Relaxed surfaces of Pb3GeS4 (Pmn21)

Miller indices refer to the conventional cell with roughly a = 11.8 Å, b = 6.0 Å, c = 6.0 Å. A slab's termination, or an adsorbate's site, needn't be the most stable one. Unless it was free, the lattice is the bulk crystal's, which may come from another functional.

A (100) slab (2 Ge, 6 Pb and 8 S atoms), relaxed in r2SCAN+rVV10 with the first 8 atoms held:
16
Lattice="5.9004 0 0 0 5.9057 0 0 0 23.2304" pbc="T T F"
S 5.832 1.079 10.191
Pb 2.954 1.462 10.191
S 2.523 4.503 10.191
Ge 0.118 4.59 10.191
S 5.863 4.452 13.04
Pb 5.88 1.473 13.107
Pb 2.93 4.433 13.104
S 2.913 1.454 13.171
S 2.826 1.454 7.36
Pb 5.856 1.464 7.42
Pb 2.889 4.417 7.421
S 5.746 4.336 7.635
Ge 3.115 1.274 15.751
S 5.488 1.407 15.889
Pb 0.016 4.483 15.881
S 2.904 4.812 15.892
